Relaxed structures from a DFT study of one added water molecule (whole or as two hydroxyls) in amorphous In-Ga-Zn oxide (In:Ga:Zn = 3:1:1)

They can include metastable forms and reference structures, such as a clean host or a free molecule. Learned potentials proposed many of the starting structures, and made any amorphous part.

A periodic cell (Ga14H2In42O99Zn14), relaxed in r2SCAN:
171
Lattice="13.0071 0 0 0 13.0071 0 0 0 13.0071" pbc="T T T"
O 3.097 5.823 0.087
O 7.936 8.324 0.171
O 11.589 0.828 0.302
O 3.555 11.466 0.362
O 10.331 5.699 0.489
Zn 8.175 10.295 0.489
Ga 4.951 5.965 0.567
Ga 11.598 7.069 0.646
O 6.884 5.482 0.746
Ga 1.744 6.92 0.685
Zn 11.283 10.242 0.677
Ga 8.018 2.169 0.88
In 1.748 10.391 0.926
O 8.788 0.509 0.976
In 12.614 2.491 1.001
In 3.211 3.454 0.98
O 1.157 3.859 1.032
Ga 3.167 0.3 1.288
O 5.327 7.668 1.275
O 1.414 12.661 1.293
Ga 5.205 11.097 1.429
O 6.253 2.23 1.494
O 12.186 8.649 1.508
H 7.57 12.394 1.648
O 9.59 9.952 1.915
O 7.201 11.516 1.927
Zn 10.507 0.4 1.991
In 7.373 7.312 1.958
H 9.609 8.993 2.048
O 4.477 4.808 2.075
O 11.578 11.787 2.14
O 8.614 3.351 2.234
O 4.667 12.726 2.297
O 11.692 3.704 2.388
In 6.551 4.183 2.372
In 10.026 5.048 2.457
O 1.72 6.712 2.495
O 3.35 1.987 2.597
O 11.861 6.393 2.682
O 9.216 6.983 2.832
O 4.503 10.146 2.833
In 0.379 5.005 2.92
O 1.194 10.165 2.877
O 0.261 1.605 3.1
In 0.416 12.194 3.202
In 5.431 1.444 3.3
Ga 12.294 8.102 3.268
In 3.423 5.899 3.509
O 6.617 5.982 3.493
O 7.428 9.045 3.528
Zn 10.541 10.903 3.499
O 10.33 1.182 3.764
Ga 1.984 1.742 3.849
O 2.061 4.246 3.862
In 7.457 11.321 4.026
O 2.215 12.892 3.98
O 7.225 0.483 4.109
In 8.586 2.364 4.227
In 5.455 8.792 4.173
Zn 2.111 9.032 4.173
O 11.015 9.143 4.201
In 11.798 2.693 4.27
O 6.497 3.163 4.281
In 3.908 11.725 4.308
O 3.641 7.806 4.429
O 9.839 4.15 4.462
In 9.151 8.164 4.55
O 0.366 8.12 4.82
O 12.225 11.755 4.889
O 12.507 4.612 5.032
O 9.293 11.483 4.954
O 5.746 10.725 5.149
O 4.718 0.634 5.189
In 6.299 5.163 5.341
Zn 10.803 0.013 5.43
O 4.206 5.251 5.355
O 2.754 10.405 5.393
O 1.885 2.118 5.654
Ga 10.821 5.171 5.67
In 12.386 9.903 5.744
O 10.344 6.93 5.776
O 6.072 7.425 5.857
In 2.107 4.302 5.965
O 11.795 1.731 6.115
In 6.755 0.848 6.202
O 8.647 1.74 6.235
O 8.545 9.037 6.427
O 1.957 6.338 6.54
In 3.933 7.066 6.548
In 3.534 1.281 6.831
Ga 0.556 7.418 6.786
O 7.02 4.36 7.045
Zn 5.489 10.778 7.093
In 9.054 11.142 7.149
Zn 0.36 1.924 7.21
Ga 7.221 7.948 7.191
O 0.692 9.183 7.211
O 3.538 3.465 7.331
O 10.409 4.474 7.341
O 10.961 10.002 7.276
In 2.378 10.481 7.419
O 7.046 12.112 7.356
O 10.494 12.738 7.443
In 10.248 1.937 7.613
O 0.795 3.944 7.641
O 4.007 12.053 7.648
In 10.256 7.968 7.657
O 5.528 1.639 7.755
O 3.638 8.811 7.754
O 12.223 6.84 7.977
O 8.409 6.866 8.075
O 0.906 11.814 8.136
O 4.98 6.168 8.24
O 6.255 9.208 8.165
Zn 11.969 11.593 8.208
O 1.958 1.388 8.325
In 5.372 3.953 8.288
In 12.088 4.63 8.56
In 8.462 4.839 8.56
O 12.008 2.388 8.869
O 9.278 2.982 9.111
In 2.213 3.33 9.063
In 5.549 12.988 9.053
O 8.742 10.737 9.206
In 4.713 7.898 9.34
Ga 7.144 10.037 9.622
O 10.282 8.393 9.725
In 1.836 12.853 9.728
O 6.872 3.98 9.834
O 4.123 3.422 9.952
O 5.834 11.216 10.045
O 11.87 11.147 10.093
O 2.922 6.95 10.188
In 12.059 7.472 10.405
O 3.843 0.179 10.453
In 8.125 2.088 10.502
O 11.824 5.421 10.457
O 0.682 8.696 10.535
Zn 10.162 10.38 10.455
O 7.165 8.514 10.633
O 6.384 1.067 10.725
O 2.119 10.951 10.721
O 9.813 0.84 10.846
In 11.704 1.688 10.812
O 1.708 4.217 10.834
O 8.837 5.636 10.9
Ga 0.32 10.473 10.903
O 4.211 9.104 11.046
O 0.459 0.62 11.103
In 3.59 5.201 11.101
Ga 2.421 8.414 11.156
In 9.007 7.673 11.396
In 4.231 11.231 11.39
In 4.662 1.993 11.454
In 6.997 4.848 11.734
O 5.439 6.404 11.665
Zn 10.344 4.71 11.835
Zn 0.236 4.694 11.91
O 11.794 3.338 12.141
O 10.949 8.046 12.171
O 8.21 3.124 12.329
In 5.888 8.472 12.36
O 9.731 10.881 12.352
Zn 9.727 12.795 12.396
O 4.812 3.896 12.478
O 0.016 10.788 12.718
Zn 0.155 12.767 12.806
O 0.187 6.41 12.852
O 6.012 10.521 12.868
O 3.305 1.569 12.97
O 2.233 8.572 13.005

A periodic cell (Ga14H2In42O99Zn14), relaxed in HSE06:
171
Lattice="13.0071 0 0 0 13.0071 0 0 0 13.0071" pbc="T T T"
O 2.216 8.574 0.012
O 3.114 5.855 0.087
O 7.955 8.293 0.173
O 11.635 0.873 0.331
O 3.579 11.456 0.352
O 10.357 5.695 0.511
Zn 8.166 10.277 0.475
Ga 4.96 5.955 0.571
Ga 11.609 7.069 0.623
Ga 1.755 6.916 0.71
Zn 11.286 10.268 0.692
O 6.879 5.459 0.751
Ga 8.007 2.172 0.888
In 1.768 10.407 0.913
O 8.796 0.522 0.973
In 12.628 2.539 1
In 3.227 3.433 1.007
O 1.192 3.85 1.086
Ga 3.181 0.297 1.296
O 5.353 7.658 1.259
O 1.437 12.654 1.292
Ga 5.216 11.091 1.429
O 6.253 2.225 1.525
O 12.132 8.636 1.516
H 7.579 12.394 1.66
O 9.576 9.966 1.908
O 7.2 11.527 1.942
Zn 10.525 0.429 1.984
In 7.377 7.294 1.956
H 9.608 9.012 2.042
O 4.471 4.81 2.083
O 11.575 11.798 2.144
O 8.612 3.352 2.235
O 4.669 12.721 2.301
O 11.703 3.705 2.405
In 6.549 4.175 2.377
In 10.035 5.045 2.467
O 1.724 6.704 2.511
O 3.351 1.976 2.622
O 11.865 6.376 2.709
O 1.208 10.172 2.848
O 4.519 10.153 2.837
In 0.381 5.007 2.949
O 9.197 6.956 2.853
O 0.262 1.603 3.13
In 0.419 12.179 3.191
In 5.434 1.434 3.316
Ga 12.254 8.084 3.272
In 3.418 5.895 3.513
O 6.614 5.966 3.491
O 7.422 9.03 3.532
Zn 10.532 10.898 3.494
O 10.329 1.192 3.769
Ga 1.981 1.712 3.866
O 2.052 4.28 3.903
In 7.45 11.327 4.029
O 2.206 12.869 3.985
O 7.216 0.481 4.128
In 8.583 2.366 4.229
In 5.455 8.801 4.175
Zn 2.107 9.034 4.157
O 10.983 9.13 4.197
In 11.797 2.687 4.277
O 6.498 3.16 4.277
In 3.912 11.724 4.301
O 3.652 7.803 4.412
O 9.824 4.145 4.462
In 9.126 8.154 4.551
O 0.346 8.137 4.806
O 12.223 11.732 4.87
O 12.475 4.594 5.046
O 9.278 11.471 4.95
O 5.753 10.725 5.141
O 4.712 0.625 5.192
In 6.28 5.159 5.326
Zn 10.815 0.004 5.42
O 4.202 5.261 5.357
O 2.78 10.397 5.38
O 1.915 2.12 5.663
Ga 10.798 5.168 5.667
In 12.353 9.886 5.726
O 10.319 6.926 5.772
O 6.061 7.432 5.855
In 2.132 4.309 5.985
O 11.796 1.73 6.125
In 6.764 0.842 6.213
O 8.648 1.734 6.225
O 8.528 9.022 6.435
O 1.954 6.35 6.53
In 3.929 7.077 6.527
In 3.549 1.291 6.835
Ga 0.561 7.436 6.78
O 6.982 4.372 7.031
Zn 5.504 10.797 7.085
In 9.056 11.132 7.142
Zn 0.372 1.943 7.205
Ga 7.197 7.942 7.202
O 0.685 9.205 7.177
O 3.551 3.473 7.346
O 10.948 9.983 7.26
O 7.059 12.108 7.346
O 10.401 4.516 7.358
In 2.374 10.491 7.388
O 10.501 12.716 7.433
In 10.247 1.89 7.611
In 10.225 7.957 7.64
O 5.524 1.619 7.748
O 0.812 3.949 7.656
O 3.598 8.803 7.74
O 4.011 12.045 7.653
O 12.226 6.861 7.964
O 8.389 6.849 8.065
O 0.925 11.813 8.136
O 4.964 6.196 8.226
O 6.231 9.2 8.182
Zn 11.985 11.557 8.205
O 1.972 1.396 8.333
In 5.367 3.994 8.303
In 12.093 4.636 8.536
In 8.451 4.818 8.507
O 11.976 2.412 8.874
O 9.198 2.934 9.03
In 2.234 3.329 9.066
In 5.525 12.992 9.062
O 8.728 10.738 9.192
In 4.653 7.909 9.317
Ga 7.132 10.044 9.622
O 10.269 8.385 9.697
In 1.833 12.856 9.725
O 6.882 4.031 9.827
O 4.139 3.433 9.957
O 11.883 11.096 10.081
O 5.833 11.233 10.061
O 2.928 6.93 10.213
In 12.056 7.496 10.335
O 11.866 5.446 10.424
Zn 10.153 10.383 10.438
O 3.835 0.179 10.457
In 8.115 2.104 10.497
O 0.694 8.685 10.549
O 6.369 1.098 10.699
O 7.203 8.547 10.659
O 2.113 10.976 10.736
In 11.717 1.712 10.818
O 1.736 4.2 10.833
O 9.822 0.893 10.869
O 8.862 5.644 10.928
Ga 0.331 10.462 10.917
O 4.206 9.093 11.044
O 0.438 0.607 11.083
In 3.598 5.19 11.128
Ga 2.421 8.382 11.186
In 9.02 7.675 11.391
In 4.216 11.221 11.379
In 4.657 1.998 11.457
In 7.03 4.871 11.731
O 5.458 6.386 11.673
Zn 10.393 4.759 11.833
Zn 0.254 4.73 11.862
O 11.824 3.362 12.126
O 10.971 8.003 12.121
O 8.149 3.106 12.324
O 9.725 10.889 12.339
In 5.907 8.455 12.352
Zn 9.689 12.802 12.381
O 4.771 3.884 12.496
O 0.027 10.795 12.724
Zn 0.165 12.78 12.81
O 0.205 6.391 12.887
O 6.035 10.49 12.888
O 3.332 1.561 12.986

A periodic cell (Ga14H2In42O99Zn14), relaxed in r2SCAN:
171
Lattice="13.0071 0 0 0 13.0071 0 0 0 13.0071" pbc="T T T"
O 11.809 0.709 0.04
O 3.144 5.746 0.083
O 2.291 8.471 0.064
O 8.154 8.328 0.326
O 3.614 11.21 0.268
O 6.417 10.458 0.412
O 10.321 5.728 0.526
H 6.022 0.859 0.564
Ga 5.001 5.974 0.571
Ga 1.796 6.823 0.733
Ga 11.628 7.061 0.665
Zn 8.401 10.302 0.749
Zn 11.513 10.322 0.651
O 8.912 0.627 0.799
O 6.915 5.458 0.779
Ga 8.144 2.242 0.896
In 3.197 3.461 0.929
In 12.557 2.37 1.023
O 1.13 3.773 1.041
In 1.843 10.291 1.013
O 5.382 7.668 1.29
O 1.541 12.569 1.3
Ga 3.19 0.396 1.397
Ga 5.048 11.005 1.45
O 6.352 2.147 1.534
O 12.047 8.678 1.558
O 4.487 4.753 2.039
In 7.434 7.269 2.015
O 11.575 11.741 2.117
Zn 10.005 12.999 2.223
O 8.619 3.388 2.295
O 4.69 12.659 2.312
O 11.713 3.652 2.397
In 6.542 4.167 2.395
O 8.864 11.222 2.416
In 10.083 5.005 2.484
O 1.79 6.644 2.54
O 3.404 1.966 2.612
O 11.906 6.383 2.7
In 0.418 4.952 2.91
O 1.156 10.101 2.918
O 4.39 10.097 2.899
O 0.268 1.546 3.088
O 9.109 6.736 3.081
In 0.404 12.184 3.176
In 5.481 1.395 3.345
Ga 12.255 8.105 3.307
In 3.513 5.848 3.535
O 6.392 6.007 3.497
O 7.456 8.978 3.535
Zn 10.54 10.904 3.583
O 10.278 1.115 3.805
Ga 1.99 1.751 3.845
O 2.11 4.178 3.851
O 2.227 12.882 3.947
O 7.239 0.413 4.13
In 7.584 11.271 4.06
In 5.476 8.749 4.183
Zn 2.126 8.99 4.215
O 10.952 9.142 4.197
In 8.601 2.367 4.305
In 11.784 2.625 4.269
O 6.518 3.14 4.287
In 3.897 11.695 4.378
O 9.938 4.065 4.516
O 3.663 7.771 4.473
In 9.161 8.102 4.623
O 0.333 8.133 4.858
O 12.194 11.724 4.856
O 12.584 4.556 5.028
O 5.806 10.693 5.143
O 4.726 0.581 5.201
O 9.315 11.511 5.195
O 4.218 5.225 5.402
In 6.311 5.179 5.37
O 2.749 10.369 5.444
Zn 10.776 12.984 5.508
O 1.891 2.119 5.641
Ga 10.909 5.138 5.696
O 10.459 6.911 5.814
In 12.417 9.913 5.787
O 6.105 7.428 5.913
In 2.061 4.307 5.962
O 11.802 1.695 6.13
In 6.799 0.749 6.23
O 8.661 1.694 6.301
O 8.577 8.998 6.488
O 1.962 6.335 6.551
In 3.955 7.029 6.6
In 3.58 1.386 6.789
Ga 0.558 7.399 6.832
O 7.063 4.332 7.029
Zn 5.519 10.668 7.102
Zn 0.376 1.903 7.206
O 3.548 3.513 7.339
Ga 7.248 7.925 7.26
O 0.715 9.156 7.263
O 11.007 9.972 7.327
In 9.102 11.118 7.276
O 10.467 4.455 7.359
In 2.417 10.414 7.486
O 7.041 12.053 7.454
O 10.54 12.731 7.553
O 5.532 1.609 7.701
In 10.291 1.897 7.677
O 0.805 3.929 7.666
In 10.293 7.941 7.697
O 4.074 11.902 7.73
O 3.723 8.771 7.807
O 0.912 11.829 8
O 8.451 6.838 8.105
O 12.261 6.818 8.059
O 2.017 1.402 8.25
In 5.42 3.907 8.301
O 5.052 6.144 8.268
O 6.326 9.188 8.292
Zn 12.007 11.585 8.261
In 12.101 4.559 8.634
In 8.498 4.818 8.561
O 12.071 2.338 8.906
In 5.605 12.923 9.021
In 2.234 3.316 9.081
O 9.373 3.014 9.157
O 8.813 10.744 9.332
In 4.799 7.849 9.414
In 1.892 12.831 9.57
Ga 7.207 10.052 9.738
O 6.922 4.018 9.817
O 10.325 8.371 9.758
O 4.158 3.343 9.948
O 11.961 11.072 10.131
O 3.027 6.888 10.222
O 5.967 11.267 10.285
O 3.868 0.168 10.388
In 12.13 7.427 10.361
O 6.462 1.148 10.502
In 8.257 2.051 10.53
O 11.883 5.381 10.513
O 2.183 10.887 10.464
O 0.797 8.598 10.588
Zn 10.254 10.317 10.553
O 9.908 0.767 10.809
O 7.282 8.554 10.787
In 11.814 1.624 10.87
O 1.754 4.2 10.864
O 8.888 5.644 10.947
Ga 0.435 10.383 10.875
O 0.639 0.614 10.995
In 3.684 5.116 11.101
O 4.313 9.076 11.146
Ga 2.525 8.299 11.241
In 4.134 11.231 11.27
In 4.703 1.884 11.472
In 9.115 7.646 11.503
In 7.038 4.848 11.729
O 5.502 6.408 11.699
Zn 10.377 4.693 11.875
Zn 0.281 4.624 11.984
O 11.088 8.011 12.146
O 11.792 3.312 12.185
H 6.487 0.049 12.275
O 8.26 3.156 12.321
Zn 10.021 12.79 12.439
O 4.883 3.812 12.461
In 6.042 8.556 12.486
O 9.935 10.83 12.519
O 0.238 10.754 12.688
Zn 0.46 12.756 12.695
O 5.725 0.242 12.842
O 3.233 1.561 12.979
O 0.219 6.337 12.957

A periodic cell (Ga14H2In42O99Zn14), relaxed in HSE06:
171
Lattice="13.0071 0 0 0 13.0071 0 0 0 13.0071" pbc="T T T"
O 11.844 0.746 0.046
O 3.153 5.757 0.096
O 2.277 8.469 0.066
O 3.629 11.177 0.246
O 8.16 8.317 0.338
O 6.414 10.447 0.406
O 10.349 5.717 0.55
H 6.026 0.876 0.56
Ga 5.014 5.962 0.576
Ga 1.801 6.821 0.745
Ga 11.637 7.058 0.66
Zn 8.395 10.306 0.745
Zn 11.521 10.326 0.654
O 8.938 0.649 0.808
O 6.914 5.436 0.783
Ga 8.14 2.245 0.903
In 3.199 3.463 0.949
In 12.563 2.402 1.026
In 1.856 10.303 0.988
O 1.143 3.77 1.086
O 5.407 7.655 1.28
O 1.555 12.57 1.292
Ga 3.183 0.422 1.415
Ga 5.052 11.017 1.435
O 6.358 2.137 1.557
O 12.018 8.666 1.568
In 7.441 7.254 2.017
O 4.486 4.759 2.055
O 11.569 11.743 2.123
Zn 9.992 13.001 2.246
O 8.618 3.388 2.298
O 4.684 12.672 2.295
O 11.711 3.646 2.413
In 6.541 4.154 2.397
O 8.85 11.221 2.431
In 10.083 5.001 2.495
O 1.782 6.641 2.544
O 3.392 1.97 2.636
O 11.91 6.365 2.716
In 0.412 4.948 2.93
O 1.186 10.12 2.884
O 4.434 10.125 2.905
O 0.261 1.543 3.109
O 9.118 6.736 3.076
In 0.405 12.166 3.162
Ga 12.224 8.082 3.31
In 5.485 1.385 3.356
In 3.492 5.853 3.532
O 6.441 5.974 3.496
O 7.453 8.958 3.548
Zn 10.532 10.883 3.574
O 10.267 1.119 3.824
Ga 1.978 1.718 3.861
O 2.096 4.221 3.885
O 2.217 12.862 3.943
In 7.59 11.269 4.077
O 7.223 0.397 4.152
In 5.481 8.769 4.192
Zn 2.124 8.999 4.201
O 10.925 9.121 4.197
In 8.594 2.37 4.314
In 11.774 2.619 4.277
O 6.517 3.124 4.282
O 3.679 7.775 4.448
In 3.906 11.7 4.366
O 9.922 4.06 4.521
In 9.14 8.085 4.628
O 0.321 8.15 4.838
O 12.197 11.697 4.841
O 12.552 4.537 5.037
O 5.825 10.696 5.146
O 4.708 0.578 5.2
O 9.313 11.494 5.205
O 4.214 5.239 5.39
In 6.291 5.173 5.355
O 2.792 10.364 5.428
Zn 10.789 12.967 5.503
O 1.911 2.131 5.644
Ga 10.889 5.133 5.699
O 10.434 6.903 5.818
In 12.378 9.89 5.769
O 6.099 7.428 5.905
In 2.076 4.318 5.975
O 11.802 1.692 6.138
In 6.804 0.746 6.242
O 8.658 1.687 6.294
O 1.96 6.348 6.536
O 8.565 8.976 6.498
In 3.954 7.039 6.572
In 3.593 1.421 6.785
Ga 0.568 7.418 6.834
O 7.024 4.334 7.013
Zn 5.541 10.685 7.105
Zn 0.383 1.927 7.209
O 0.716 9.178 7.221
O 3.559 3.531 7.346
Ga 7.231 7.908 7.268
O 10.998 9.948 7.319
In 9.108 11.106 7.277
O 10.462 4.491 7.38
In 2.422 10.424 7.451
O 7.051 12.061 7.46
O 10.552 12.707 7.548
O 5.525 1.592 7.695
In 10.292 1.851 7.677
O 0.822 3.939 7.679
In 10.269 7.925 7.695
O 3.677 8.751 7.792
O 4.084 11.871 7.757
O 12.266 6.838 8.045
O 0.936 11.825 8.008
O 8.437 6.813 8.098
O 5.039 6.169 8.247
O 2.037 1.413 8.253
In 5.414 3.953 8.317
O 6.307 9.167 8.305
Zn 12.028 11.55 8.257
In 8.485 4.788 8.503
In 12.109 4.573 8.616
O 12.044 2.368 8.909
In 5.594 12.928 9.026
O 9.284 2.954 9.077
In 2.255 3.32 9.082
O 8.799 10.731 9.319
In 4.74 7.858 9.384
In 1.905 12.833 9.563
Ga 7.194 10.046 9.736
O 6.924 4.075 9.808
O 10.317 8.358 9.75
O 4.17 3.357 9.951
O 11.967 11.027 10.119
O 3.03 6.868 10.244
In 12.124 7.447 10.337
O 5.956 11.267 10.272
O 3.868 0.168 10.395
O 6.452 1.16 10.501
In 8.255 2.043 10.534
O 11.917 5.404 10.485
Zn 10.243 10.324 10.546
O 2.181 10.908 10.483
O 0.803 8.592 10.592
O 9.93 0.806 10.826
O 7.311 8.584 10.82
In 11.833 1.646 10.873
O 1.776 4.185 10.862
Ga 0.446 10.378 10.878
O 0.623 0.597 10.965
O 8.91 5.656 10.992
In 3.691 5.108 11.129
O 4.312 9.059 11.132
Ga 2.524 8.279 11.255
In 4.132 11.217 11.254
In 4.687 1.889 11.478
In 9.12 7.654 11.514
In 7.067 4.867 11.726
O 5.512 6.385 11.713
Zn 10.423 4.735 11.877
Zn 0.297 4.651 11.951
O 11.095 7.987 12.131
H 6.469 0.123 12.231
O 11.82 3.331 12.174
O 8.205 3.131 12.313
O 4.843 3.796 12.48
In 6.051 8.546 12.487
O 9.939 10.844 12.52
Zn 10.041 12.813 12.45
O 0.243 10.758 12.686
Zn 0.471 12.766 12.687
O 5.731 0.268 12.839
O 3.228 1.572 12.994
O 0.229 6.33 12.972
